Relaxed structures from a DFT study of the CsCl-type NiAl(110) / one sheet of 2H-MoS2 / CsCl-type NiAl(110) junction

They can include metastable forms and reference structures, such as a clean host or a free molecule. Learned potentials proposed many of the starting structures, and made any amorphous part.

The stack (89 Al, 12 Mo, 89 Ni and 24 S atoms), relaxed in r2SCAN+rVV10 under constraints:
214
Lattice="8.4844 0 0 2.6282 12.2943 0 0 0 38" pbc="T T F"
Al 1.414 0 6.5
Al 4.242 0 6.5
Al 7.07 0 6.5
Ni 2.795 2.049 6.5
Ni 5.623 2.049 6.5
Ni 8.451 2.049 6.5
Al 1.347 4.098 6.5
Al 4.176 4.098 6.5
Al 7.004 4.098 6.5
Ni 2.728 6.147 6.5
Ni 5.556 6.147 6.5
Ni 8.384 6.147 6.5
Al 4.109 8.196 6.5
Al 6.937 8.196 6.5
Al 9.765 8.196 6.5
Ni 2.662 10.245 6.5
Ni 5.49 10.245 6.5
Ni 8.318 10.245 6.5
Ni 0 0 8.526
Ni 2.828 0 8.526
Ni 5.656 0 8.526
Al 1.381 2.049 8.526
Al 4.209 2.049 8.526
Al 7.037 2.049 8.526
Ni 2.761 4.098 8.526
Ni 5.59 4.098 8.526
Ni 8.418 4.098 8.526
Al 1.314 6.147 8.526
Al 4.142 6.147 8.526
Al 6.97 6.147 8.526
Ni 2.695 8.196 8.526
Ni 5.523 8.196 8.526
Ni 8.351 8.196 8.526
Al 4.076 10.245 8.526
Al 6.904 10.245 8.526
Al 9.732 10.245 8.526
Al 1.429 0.002 10.545
Al 7.076 0.002 10.526
Ni 8.47 2.063 10.536
Al 6.998 4.094 10.549
Ni 5.535 6.134 10.539
Ni 8.39 6.145 10.538
Ni 2.735 6.159 10.542
Al 6.924 8.191 10.533
Al 9.772 8.2 10.548
Ni 8.314 10.233 10.536
Al 6.863 12.287 10.55
Ni 2.803 2.048 10.556
Ni 5.605 2.041 10.553
Al 1.362 4.102 10.55
Al 4.168 4.094 10.56
Al 4.102 8.199 10.555
Ni 5.481 10.237 10.558
Ni 2.675 10.258 10.555
Ni 0.016 0.016 12.521
Al 7.026 2.054 12.525
Al 6.97 6.145 12.519
Ni 8.317 8.204 12.53
Ni 8.306 12.279 12.522
Al 1.43 2.044 12.594
Al 4.227 2.046 12.614
Ni 2.762 4.101 12.601
Ni 5.561 4.098 12.591
Ni 8.447 4.097 12.558
Al 4.099 6.149 12.61
Al 9.788 6.148 12.559
Ni 2.699 8.193 12.597
Ni 5.515 8.186 12.557
Al 4.071 10.238 12.619
Al 6.882 10.247 12.58
Al 9.759 10.242 12.556
Ni 5.454 12.288 12.599
Ni 8.421 2.035 14.413
Ni 5.602 6.15 14.447
Al 7.027 4.127 14.516
Ni 8.324 6.149 14.501
Al 9.691 8.204 14.503
Ni 8.353 10.285 14.462
Al 6.946 12.29 14.521
Al 9.721 12.279 14.502
Al 1.356 0.001 14.571
Ni 5.737 2.132 14.626
Al 1.342 4.028 14.611
Al 4.157 4.143 14.631
Ni 2.539 6.187 14.648
Al 4.146 8.141 14.6
Al 6.937 8.247 14.57
Ni 2.923 1.935 14.682
Ni 2.653 10.107 14.66
Ni 5.462 10.332 14.673
S 6.374 2.412 16.815
S 7.225 5.535 16.826
S 1.837 6.495 16.837
S 8.454 11.654 16.813
S 0.422 0.415 16.899
S 3.377 1.491 16.925
S 7.797 8.59 16.879
S 2.457 9.659 16.86
S 5.431 10.617 16.857
S 1.091 3.499 17.014
S 4.733 7.556 17.027
S 4.096 4.529 17.054
Mo 8.186 2.126 18.443
Mo 9.687 8.195 18.411
Mo 7.208 10.365 18.436
Mo 10.261 11.337 18.432
Mo 2.243 0.032 18.487
Mo 5.246 1.075 18.474
Mo 5.928 4.123 18.472
Mo 9.044 5.253 18.513
Mo 6.585 7.213 18.484
Mo 4.26 9.335 18.535
Mo 2.878 3.175 18.608
Mo 3.478 6.242 18.615
S 7.843 8.625 19.92
S 0.349 0.396 20.011
S 7.189 5.482 19.972
S 2.37 9.615 19.98
S 3.422 1.414 20.137
S 6.435 2.447 20.062
S 0.989 3.431 20.124
S 5.514 10.704 20.127
S 8.514 11.609 20.058
S 4.181 4.532 20.213
S 1.621 6.596 20.245
S 4.853 7.57 20.243
Ni 6.343 2.694 22.206
Ni 8.793 11.19 22.238
Al 7.747 0.803 22.319
Al 4.747 0.86 22.321
Ni 9.066 3.041 22.257
Ni 4.638 4.751 22.288
Al 7.408 4.938 22.297
Ni 9.128 6.907 22.283
Ni 5.993 7.015 22.292
Al 7.521 8.99 22.284
Al 10.303 9.133 22.32
Ni 5.978 11.037 22.281
Al 1.996 0.904 22.351
Al 2.191 4.922 22.384
Al 4.627 9.018 22.366
Ni 3.288 11.081 22.458
Al 4.749 2.925 24.123
Ni 9.018 4.955 24.171
Al 4.658 6.941 24.225
Al 7.533 6.957 24.213
Ni 0.594 0.844 24.335
Ni 3.402 0.824 24.319
Ni 6.212 0.868 24.261
Al 1.982 2.892 24.255
Al 7.621 2.908 24.26
Ni 6.084 4.948 24.294
Al 1.919 6.985 24.288
Ni 6.086 8.999 24.267
Ni 8.919 8.99 24.279
Ni 3.237 9.052 24.32
Al 7.466 11.062 24.273
Al 10.26 11.106 24.291
Ni 3.357 4.933 24.438
Al 4.664 11.081 24.352
Al 1.986 0.844 26.329
Al 7.63 0.847 26.304
Al 4.82 0.853 26.302
Ni 3.381 2.9 26.28
Ni 6.174 2.896 26.256
Ni 9.017 2.877 26.292
Al 1.887 4.934 26.311
Al 4.767 4.94 26.35
Al 7.573 4.932 26.262
Ni 3.305 6.98 26.29
Ni 6.129 6.991 26.286
Ni 8.934 6.973 26.294
Al 4.685 9.027 26.309
Al 7.505 9.03 26.293
Al 10.315 9.026 26.316
Ni 3.215 11.063 26.32
Ni 6.077 11.098 26.314
Ni 8.878 11.096 26.313
Ni 0.568 0.838 28.324
Ni 3.396 0.838 28.324
Ni 6.224 0.838 28.324
Al 1.948 2.887 28.324
Al 4.776 2.887 28.324
Al 7.605 2.887 28.324
Ni 3.329 4.936 28.324
Ni 6.157 4.936 28.324
Ni 8.985 4.936 28.324
Al 1.882 6.985 28.324
Al 4.71 6.985 28.324
Al 7.538 6.985 28.324
Ni 3.262 9.034 28.324
Ni 6.091 9.034 28.324
Ni 8.919 9.034 28.324
Al 4.643 11.083 28.324
Al 7.471 11.083 28.324
Al 10.299 11.083 28.324
Al 1.982 0.838 30.35
Al 4.81 0.838 30.35
Al 7.638 0.838 30.35
Ni 3.362 2.887 30.35
Ni 6.19 2.887 30.35
Ni 9.019 2.887 30.35
Al 1.915 4.936 30.35
Al 4.743 4.936 30.35
Al 7.571 4.936 30.35
Ni 3.296 6.985 30.35
Ni 6.124 6.985 30.35
Ni 8.952 6.985 30.35
Al 4.676 9.034 30.35
Al 7.505 9.034 30.35
Al 10.333 9.034 30.35
Ni 3.229 11.083 30.35
Ni 6.057 11.083 30.35
Ni 8.885 11.083 30.35

The stack (89 Al, 12 Mo, 89 Ni and 24 S atoms), relaxed in r2SCAN+rVV10 under constraints:
214
Lattice="8.4844 0 0 2.6282 12.2943 0 0 0 38" pbc="T T F"
Al 1.414 0 6.5
Al 4.242 0 6.5
Al 7.07 0 6.5
Ni 2.795 2.049 6.5
Ni 5.623 2.049 6.5
Ni 8.451 2.049 6.5
Al 1.347 4.098 6.5
Al 4.176 4.098 6.5
Al 7.004 4.098 6.5
Ni 2.728 6.147 6.5
Ni 5.556 6.147 6.5
Ni 8.384 6.147 6.5
Al 4.109 8.196 6.5
Al 6.937 8.196 6.5
Al 9.765 8.196 6.5
Ni 2.662 10.245 6.5
Ni 5.49 10.245 6.5
Ni 8.318 10.245 6.5
Ni 0 0 8.526
Ni 2.828 0 8.526
Ni 5.656 0 8.526
Al 1.381 2.049 8.526
Al 4.209 2.049 8.526
Al 7.037 2.049 8.526
Ni 2.761 4.098 8.526
Ni 5.59 4.098 8.526
Ni 8.418 4.098 8.526
Al 1.314 6.147 8.526
Al 4.142 6.147 8.526
Al 6.97 6.147 8.526
Ni 2.695 8.196 8.526
Ni 5.523 8.196 8.526
Ni 8.351 8.196 8.526
Al 4.076 10.245 8.526
Al 6.904 10.245 8.526
Al 9.732 10.245 8.526
Al 4.244 0.005 10.516
Al 1.333 4.088 10.549
Al 4.172 4.085 10.544
Al 7.011 4.094 10.546
Ni 2.708 6.127 10.531
Ni 5.561 6.135 10.519
Ni 8.387 6.163 10.535
Al 4.095 8.201 10.523
Al 6.941 8.207 10.538
Al 9.766 8.204 10.548
Al 1.417 0.003 10.572
Al 7.079 0.002 10.554
Ni 2.809 2.039 10.564
Ni 8.435 2.044 10.567
Ni 5.63 2.058 10.58
Ni 5.485 10.249 10.554
Ni 2.667 10.252 10.575
Ni 8.32 10.26 10.555
Ni 2.911 0.032 12.543
Al 4.135 6.162 12.492
Al 6.953 6.151 12.534
Ni 5.491 8.209 12.5
Ni 8.269 12.27 12.499
Ni 8.46 0.007 12.622
Al 1.403 2.038 12.561
Ni 2.738 4.094 12.557
Ni 5.599 4.106 12.56
Ni 8.397 4.067 12.588
Al 9.756 6.148 12.581
Ni 2.709 8.218 12.555
Ni 8.349 8.185 12.564
Al 9.725 10.243 12.6
Al 4.098 10.286 12.61
Al 6.927 10.269 12.594
Al 4.259 2.021 12.654
Al 7.013 2.024 12.661
Ni 2.778 6.187 14.419
Al 1.546 0.017 14.492
Al 6.907 0.006 14.524
Al 4.152 4.145 14.482
Ni 5.474 6.141 14.481
Al 6.855 8.205 14.474
Al 4.145 8.312 14.546
Ni 8.593 1.918 14.599
Ni 2.776 2.234 14.558
Al 6.984 4.025 14.552
Al 1.307 4.182 14.571
Ni 8.193 6.188 14.593
Al 9.812 8.141 14.556
Ni 8.357 10.031 14.623
Ni 2.628 10.349 14.637
Ni 5.608 10.408 14.568
S 3.601 2.386 16.648
S 0.559 1.453 16.743
S 4.406 5.525 16.705
S 5.645 11.505 16.678
S 6.101 0.335 16.791
S 7.488 6.48 16.772
S 8.082 9.602 16.782
S 2.593 10.573 16.814
S 6.765 3.466 16.879
S 1.947 7.539 16.913
S 4.958 8.516 16.867
S 1.306 4.473 16.951
Mo 2.384 1.032 18.305
Mo 5.433 2.047 18.307
Mo 7.922 0.081 18.369
Mo 3.177 4.145 18.355
Mo 6.141 5.206 18.396
Mo 3.787 7.127 18.443
Mo 6.828 8.204 18.377
Mo 4.401 10.273 18.364
Mo 7.475 11.262 18.356
Mo 8.596 3.057 18.47
Mo 9.201 6.196 18.463
Mo 9.794 9.28 18.454
S 3.648 2.37 19.855
S 6.677 3.407 19.919
S 2.62 10.657 19.937
S 5.672 11.631 19.856
S 6.076 0.374 19.955
S 1.39 4.501 20.043
S 4.39 5.417 20.027
S 7.373 6.478 20.039
S 1.972 7.556 20.033
S 4.956 8.583 20.01
S 7.947 9.564 20.031
S 0.729 1.342 20.06
Ni 1.673 4.968 22.239
Ni 4.483 5.162 22.22
Ni 4.555 9.072 22.233
Ni 7.398 9.287 22.242
Ni 1.568 1.035 22.267
Al 3.171 2.985 22.289
Al 5.981 3.095 22.296
Al 3.018 7.134 22.339
Al 2.994 11.183 22.311
Al 5.811 11.283 22.273
Ni 4.647 0.995 22.432
Al 8.723 3.064 22.394
Ni 7.381 5.146 22.422
Al 5.973 7.14 22.366
Al 8.751 7.142 22.394
Al 8.702 11.28 22.379
Ni 7.378 1.017 22.45
Ni 10.096 9.177 22.482
Al 3.137 1 24.282
Ni 1.733 3.046 24.298
Ni 4.549 3.045 24.323
Al 3.101 5.089 24.278
Al 5.913 5.095 24.309
Al 8.787 5.094 24.339
Ni 4.49 7.137 24.302
Al 3.087 9.186 24.315
Al 5.89 9.189 24.278
Ni 4.426 11.242 24.308
Ni 7.223 11.241 24.303
Al 0.345 1 24.358
Al 5.994 0.997 24.384
Ni 7.347 3.053 24.37
Ni 7.331 7.122 24.376
Ni 1.672 7.16 24.378
Al 8.684 9.198 24.361
Ni 10.106 11.242 24.357
Al 3.137 3.052 26.339
Ni 1.706 5.109 26.34
Ni 4.514 5.091 26.336
Al 5.896 7.138 26.35
Ni 4.466 9.194 26.345
Ni 7.266 9.184 26.34
Al 5.832 11.239 26.339
Ni 1.773 1.008 26.357
Ni 4.565 0.988 26.36
Ni 7.419 0.993 26.362
Al 5.952 3.043 26.363
Al 8.805 3.05 26.35
Ni 7.344 5.079 26.358
Al 3.088 7.148 26.354
Al 8.734 7.145 26.371
Ni 10.126 9.208 26.361
Al 3.023 11.246 26.355
Al 8.655 11.238 26.352
Al 0.346 0.999 28.372
Al 3.174 0.999 28.372
Al 6.002 0.999 28.372
Ni 1.727 3.048 28.372
Ni 4.555 3.048 28.372
Ni 7.383 3.048 28.372
Al 3.108 5.097 28.372
Al 5.936 5.097 28.372
Al 8.764 5.097 28.372
Ni 1.66 7.146 28.372
Ni 4.488 7.146 28.372
Ni 7.316 7.146 28.372
Al 3.041 9.195 28.372
Al 5.869 9.195 28.372
Al 8.697 9.195 28.372
Ni 4.422 11.244 28.372
Ni 7.25 11.244 28.372
Ni 10.078 11.244 28.372
Ni 1.76 0.999 30.398
Ni 4.588 0.999 30.398
Ni 7.416 0.999 30.398
Al 3.141 3.048 30.398
Al 5.969 3.048 30.398
Al 8.797 3.048 30.398
Ni 1.694 5.097 30.398
Ni 4.522 5.097 30.398
Ni 7.35 5.097 30.398
Al 3.074 7.146 30.398
Al 5.902 7.146 30.398
Al 8.731 7.146 30.398
Ni 4.455 9.195 30.398
Ni 7.283 9.195 30.398
Ni 10.111 9.195 30.398
Al 3.008 11.244 30.398
Al 5.836 11.244 30.398
Al 8.664 11.244 30.398

The stack (88 Al, 12 Mo, 88 Ni and 24 S atoms), relaxed in r2SCAN+rVV10 under constraints:
212
Lattice="8.4844 0 0 2.6282 12.2943 0 0 0 38" pbc="T T F"
Al 1.414 0 6.5
Al 4.242 0 6.5
Al 7.07 0 6.5
Ni 2.795 2.049 6.5
Ni 5.623 2.049 6.5
Ni 8.451 2.049 6.5
Al 1.347 4.098 6.5
Al 4.176 4.098 6.5
Al 7.004 4.098 6.5
Ni 2.728 6.147 6.5
Ni 5.556 6.147 6.5
Ni 8.384 6.147 6.5
Al 4.109 8.196 6.5
Al 6.937 8.196 6.5
Al 9.765 8.196 6.5
Ni 2.662 10.245 6.5
Ni 5.49 10.245 6.5
Ni 8.318 10.245 6.5
Ni 0 0 8.526
Ni 2.828 0 8.526
Ni 5.656 0 8.526
Al 1.381 2.049 8.526
Al 4.209 2.049 8.526
Al 7.037 2.049 8.526
Ni 2.761 4.098 8.526
Ni 5.59 4.098 8.526
Ni 8.418 4.098 8.526
Al 1.314 6.147 8.526
Al 4.142 6.147 8.526
Al 6.97 6.147 8.526
Ni 2.695 8.196 8.526
Ni 5.523 8.196 8.526
Ni 8.351 8.196 8.526
Al 4.076 10.245 8.526
Al 6.904 10.245 8.526
Al 9.732 10.245 8.526
Al 7.079 0.003 10.546
Ni 5.618 2.034 10.539
Al 1.361 4.103 10.543
Al 4.169 4.093 10.545
Al 7.007 4.101 10.524
Ni 8.399 6.164 10.539
Al 6.93 8.193 10.55
Ni 5.466 10.234 10.539
Ni 8.321 10.243 10.538
Ni 2.673 10.257 10.54
Al 6.854 12.29 10.534
Al 1.41 0.005 10.558
Ni 2.787 2.046 10.562
Ni 8.464 2.065 10.554
Ni 2.737 6.15 10.552
Ni 5.54 6.141 10.558
Al 4.102 8.193 10.564
Al 9.78 8.201 10.55
Ni 5.624 0.005 12.522
Ni 5.606 4.076 12.515
Ni 8.428 4.112 12.514
Al 6.958 6.152 12.539
Al 6.896 10.244 12.519
Al 9.731 10.244 12.545
Al 1.376 2.041 12.617
Al 4.188 2.046 12.585
Al 7.061 2.046 12.555
Ni 2.765 4.093 12.592
Al 1.356 6.139 12.585
Al 4.164 6.143 12.615
Ni 2.693 8.193 12.607
Ni 5.498 8.194 12.597
Ni 8.378 8.195 12.558
Al 4.036 10.245 12.616
Ni 2.634 12.293 12.595
Ni 5.449 12.289 12.572
Ni 8.367 6.123 14.423
Al 7 0.01 14.5
Ni 5.654 2.092 14.468
Al 1.293 4.079 14.55
Al 4.25 4.09 14.523
Al 7.022 4.09 14.5
Al 6.967 8.237 14.535
Ni 5.54 10.247 14.464
Ni 8.278 10.255 14.457
Al 4.258 0.039 14.59
Ni 5.67 6.237 14.647
Al 9.749 8.122 14.622
Al 4.087 8.236 14.633
Ni 2.468 10.271 14.642
Al 4.069 12.239 14.601
Ni 8.429 1.925 14.653
Ni 2.769 2.112 14.675
Ni 2.827 6.023 14.657
S 8.164 1.473 16.845
S 3.216 5.559 16.845
S 10.189 10.574 16.833
S 5.069 0.372 16.95
S 2.691 2.372 16.874
S 5.656 3.439 16.864
S 8.711 4.535 16.867
S 6.247 6.547 16.869
S 9.401 7.605 17.041
S 7.062 9.604 16.991
S 4.666 11.617 16.999
S 3.979 8.567 17.059
Mo 6.967 0.002 18.447
Mo 7.509 3.172 18.446
Mo 2.05 4.145 18.432
Mo 1.432 1.081 18.492
Mo 4.486 2.11 18.51
Mo 5.042 5.192 18.464
Mo 8.055 6.18 18.496
Mo 2.73 7.171 18.562
Mo 5.753 8.227 18.579
Mo 8.924 9.38 18.573
Mo 3.374 10.316 18.553
Mo 6.503 11.338 18.567
S 8.082 1.457 20.01
S 2.62 2.451 20.021
S 5.205 0.414 20.08
S 5.731 3.547 20.056
S 8.733 4.484 20.051
S 3.265 5.386 20.084
S 6.237 6.495 20.126
S 9.366 7.501 20.092
S 7.074 9.618 20.14
S 3.906 8.569 20.183
S 10.138 10.683 20.189
S 4.74 11.734 20.215
Ni 5.802 0.419 22.215
Ni 5.935 4.184 22.196
Ni 8.86 4.346 22.212
Ni 3.193 4.715 22.199
Al 7.466 2.273 22.276
Al 1.807 2.42 22.332
Al 4.819 6.521 22.331
Al 1.543 6.553 22.28
Ni 3.27 8.48 22.257
Al 7.375 10.58 22.329
Ni 10.093 10.632 22.289
Al 4.158 10.733 22.339
Ni 3.153 0.283 22.39
Al 4.471 2.391 22.357
Al 7.451 0.234 24.084
Al 10.086 8.572 24.08
Ni 6.009 2.334 24.243
Al 4.56 4.44 24.228
Al 7.368 4.45 24.166
Al 1.751 4.468 24.22
Ni 3.126 6.557 24.163
Al 4.57 8.525 24.244
Al 7.31 8.484 24.199
Ni 5.842 10.588 24.192
Al 1.728 0.335 24.27
Al 4.602 0.319 24.308
Ni 8.814 2.405 24.272
Ni 8.726 6.465 24.275
Ni 8.668 10.54 24.311
Ni 3.139 2.351 24.353
Ni 5.987 6.464 24.366
Ni 3.016 10.503 24.357
Ni 0.337 0.319 26.242
Ni 6.058 0.319 26.245
Ni 8.786 4.43 26.235
Al 1.7 6.473 26.233
Ni 3.046 8.512 26.218
Ni 8.739 8.509 26.238
Ni 3.183 0.324 26.291
Al 1.73 2.378 26.299
Al 4.598 2.375 26.284
Al 7.402 2.377 26.263
Ni 3.136 4.406 26.263
Ni 5.972 4.436 26.253
Al 4.501 6.474 26.263
Al 7.363 6.475 26.31
Ni 5.911 8.522 26.279
Al 4.453 10.561 26.279
Al 7.264 10.566 26.27
Al 10.089 10.56 26.298
Al 1.786 0.33 28.29
Al 4.614 0.33 28.29
Al 7.442 0.33 28.29
Ni 3.166 2.379 28.29
Ni 5.994 2.379 28.29
Ni 8.823 2.379 28.29
Al 1.719 4.428 28.29
Al 4.547 4.428 28.29
Al 7.375 4.428 28.29
Ni 3.1 6.477 28.29
Ni 5.928 6.477 28.29
Ni 8.756 6.477 28.29
Al 4.48 8.527 28.29
Al 7.309 8.527 28.29
Al 10.137 8.527 28.29
Ni 3.033 10.576 28.29
Ni 5.861 10.576 28.29
Ni 8.689 10.576 28.29
Ni 0.372 0.33 30.315
Ni 3.2 0.33 30.315
Ni 6.028 0.33 30.315
Al 1.752 2.379 30.315
Al 4.58 2.379 30.315
Al 7.409 2.379 30.315
Ni 3.133 4.428 30.315
Ni 5.961 4.428 30.315
Ni 8.789 4.428 30.315
Al 1.686 6.477 30.315
Al 4.514 6.477 30.315
Al 7.342 6.477 30.315
Ni 3.066 8.527 30.315
Ni 5.895 8.527 30.315
Ni 8.723 8.527 30.315
Al 4.447 10.576 30.315
Al 7.275 10.576 30.315
Al 10.103 10.576 30.315

One of the parted halves (45 Al, 12 Mo, 45 Ni and 24 S atoms), relaxed in r2SCAN+rVV10 with the first 36 atoms held:
126
Lattice="8.4844 0 0 2.6282 12.2943 0 0 0 38" pbc="T T F"
Al 1.414 0 6.5
Al 4.242 0 6.5
Al 7.07 0 6.5
Ni 2.795 2.049 6.5
Ni 5.623 2.049 6.5
Ni 8.451 2.049 6.5
Al 1.347 4.098 6.5
Al 4.176 4.098 6.5
Al 7.004 4.098 6.5
Ni 2.728 6.147 6.5
Ni 5.556 6.147 6.5
Ni 8.384 6.147 6.5
Al 4.109 8.196 6.5
Al 6.937 8.196 6.5
Al 9.765 8.196 6.5
Ni 2.662 10.245 6.5
Ni 5.49 10.245 6.5
Ni 8.318 10.245 6.5
Ni 0 0 8.526
Ni 2.828 0 8.526
Ni 5.656 0 8.526
Al 1.381 2.049 8.526
Al 4.209 2.049 8.526
Al 7.037 2.049 8.526
Ni 2.761 4.098 8.526
Ni 5.59 4.098 8.526
Ni 8.418 4.098 8.526
Al 1.314 6.147 8.526
Al 4.142 6.147 8.526
Al 6.97 6.147 8.526
Ni 2.695 8.196 8.526
Ni 5.523 8.196 8.526
Ni 8.351 8.196 8.526
Al 4.076 10.245 8.526
Al 6.904 10.245 8.526
Al 9.732 10.245 8.526
Al 7.087 0.002 10.527
Ni 2.781 2.041 10.537
Ni 5.616 2.049 10.529
Ni 8.474 2.061 10.526
Al 4.159 4.096 10.541
Al 7.009 4.103 10.543
Ni 5.54 6.129 10.549
Al 4.097 8.193 10.547
Al 6.934 8.194 10.527
Ni 8.322 10.257 10.543
Al 6.86 12.288 10.544
Al 1.352 4.106 10.553
Ni 2.722 6.15 10.559
Ni 8.402 6.154 10.562
Al 9.774 8.202 10.551
Ni 5.475 10.231 10.563
Ni 2.675 10.251 10.569
Al 4.047 12.289 10.552
Al 4.203 2.05 12.529
Al 7.039 2.055 12.5
Ni 5.555 4.111 12.544
Al 6.989 6.146 12.545
Ni 5.517 8.171 12.517
Ni 8.335 8.214 12.524
Ni 8.322 12.288 12.507
Ni 0.012 0.002 12.558
Ni 2.809 -0.001 12.597
Al 1.403 2.05 12.599
Ni 2.754 4.097 12.58
Ni 8.443 4.102 12.572
Al 4.095 6.154 12.608
Al 9.781 6.151 12.628
Ni 2.702 8.201 12.601
Al 4.09 10.241 12.644
Al 6.88 10.248 12.566
Al 9.768 10.243 12.582
Ni 8.377 2.041 14.441
Ni 5.637 2.08 14.423
Ni 5.592 6.163 14.436
Ni 8.326 10.219 14.445
Al 4.318 0.012 14.484
Al 6.978 4.081 14.51
Al 6.925 8.224 14.523
Al 9.696 8.199 14.526
Al 1.373 0.039 14.609
Ni 2.924 2.013 14.584
Al 1.358 4.058 14.618
Al 4.179 4.161 14.604
Al 4.18 8.19 14.584
Al 9.681 12.263 14.573
Ni 8.278 6.096 14.663
Ni 2.608 6.249 14.699
Ni 2.706 10.147 14.706
Ni 5.547 10.384 14.704
S 3.807 1.648 16.9
S 6.946 2.665 16.924
S 7.685 5.783 16.9
S 2.226 6.69 16.92
S 8.242 8.827 16.925
S 2.793 9.863 16.922
S 5.813 10.795 16.915
S 0.852 0.588 17.01
S 1.498 3.702 17.046
S 4.561 4.687 17.007
S 5.159 7.763 16.977
S 8.916 11.911 16.971
Mo 2.662 0.25 18.543
Mo 5.666 1.334 18.525
Mo 6.407 4.381 18.526
Mo 7.026 7.445 18.522
Mo 10.081 8.459 18.504
Mo 4.589 9.494 18.548
Mo 7.646 10.523 18.515
Mo 8.731 2.322 18.558
Mo 3.311 3.32 18.576
Mo 9.422 5.43 18.57
Mo 3.974 6.407 18.568
Mo 10.71 11.538 18.556
S 0.851 0.597 20.108
S 3.888 1.606 20.111
S 6.926 2.657 20.095
S 1.495 3.68 20.125
S 4.588 4.684 20.106
S 7.601 5.753 20.099
S 2.176 6.776 20.112
S 5.221 7.781 20.1
S 8.263 8.81 20.059
S 2.786 9.815 20.098
S 5.859 10.826 20.092
S 8.878 11.893 20.079

One of the parted halves (45 Al and 45 Ni atoms), relaxed in r2SCAN+rVV10 with the first 36 atoms held:
90
Lattice="8.4844 0 0 2.6282 12.2943 0 0 0 38" pbc="T T F"
Al 2.964 1.15 28.495
Al 5.792 1.15 28.495
Al 8.62 1.15 28.495
Ni 1.517 3.199 28.495
Ni 4.345 3.199 28.495
Ni 7.173 3.199 28.495
Al 2.897 5.248 28.495
Al 5.725 5.248 28.495
Al 8.554 5.248 28.495
Ni 4.278 7.297 28.495
Ni 7.106 7.297 28.495
Ni 9.934 7.297 28.495
Al 2.831 9.346 28.495
Al 5.659 9.346 28.495
Al 8.487 9.346 28.495
Ni 4.211 11.395 28.495
Ni 7.04 11.395 28.495
Ni 9.868 11.395 28.495
Ni 1.55 1.15 30.52
Ni 4.378 1.15 30.52
Ni 7.206 1.15 30.52
Al 2.931 3.199 30.52
Al 5.759 3.199 30.52
Al 8.587 3.199 30.52
Ni 1.483 5.248 30.52
Ni 4.311 5.248 30.52
Ni 7.14 5.248 30.52
Al 2.864 7.297 30.52
Al 5.692 7.297 30.52
Al 8.52 7.297 30.52
Ni 4.245 9.346 30.52
Ni 7.073 9.346 30.52
Ni 9.901 9.346 30.52
Al 2.797 11.395 30.52
Al 5.626 11.395 30.52
Al 8.454 11.395 30.52
Al 2.931 3.199 22.348
Al 5.759 3.199 22.348
Al 8.587 3.199 22.348
Al 2.865 7.297 22.348
Al 5.692 7.297 22.348
Al 8.521 7.298 22.347
Al 2.798 11.396 22.348
Al 5.626 11.395 22.348
Al 8.454 11.396 22.347
Ni 7.206 1.15 22.524
Ni 1.55 1.15 22.524
Ni 4.379 1.15 22.524
Ni 1.484 5.248 22.524
Ni 4.311 5.248 22.524
Ni 7.14 5.249 22.524
Ni 4.245 9.347 22.524
Ni 7.074 9.346 22.524
Ni 9.902 9.347 22.524
Al 2.964 1.15 24.444
Al 5.792 1.15 24.444
Al 8.62 1.15 24.444
Al 2.898 5.248 24.444
Al 5.726 5.248 24.444
Al 8.554 5.249 24.444
Al 2.831 9.346 24.444
Al 5.659 9.346 24.444
Al 8.487 9.346 24.444
Ni 1.517 3.199 24.463
Ni 4.345 3.199 24.463
Ni 7.173 3.2 24.463
Ni 4.279 7.298 24.463
Ni 7.107 7.297 24.462
Ni 9.935 7.297 24.463
Ni 4.212 11.396 24.462
Ni 7.04 11.395 24.463
Ni 9.868 11.396 24.463
Ni 1.55 1.15 26.469
Ni 4.378 1.151 26.469
Ni 7.206 1.15 26.469
Al 2.931 3.199 26.475
Al 5.759 3.2 26.475
Al 8.587 3.199 26.475
Ni 1.484 5.249 26.469
Ni 4.312 5.249 26.469
Ni 7.14 5.249 26.469
Al 2.864 7.298 26.475
Al 5.693 7.298 26.475
Al 8.52 7.298 26.475
Ni 4.245 9.347 26.469
Ni 7.073 9.347 26.469
Ni 9.901 9.347 26.469
Al 2.798 11.396 26.475
Al 5.626 11.396 26.475
Al 8.454 11.396 26.475
